Relaxed crystal structures

MgNi2O4 (I41/amd), relaxed in r2SCAN+U+rVV10:
{"group": "I4_1/amd", "origin": 2, "cell": {"a": 5.597, "c": 8.831}, "sites": [["Mg", "4a", 0, 0.75, 0.125], ["Ni", "8d", 0, 0, 0.5], ["O", "16h", 0, 0.0243, 0.2618]]}

NiWO4 (P21/c), relaxed in r2SCAN+U+rVV10:
{"group": "P2_1/c", "cell": {"a": 5.513, "b": 4.664, "c": 5.53, "beta": 114.07}, "sites": [["Ni", "2a", 0, 0, 0], ["W", "2d", 0.5, 0, 0.5], ["O", "4e", 0.1766, 0.1899, 0.3747], ["O", "4e", 0.362, 0.7134, 0.6729]]}
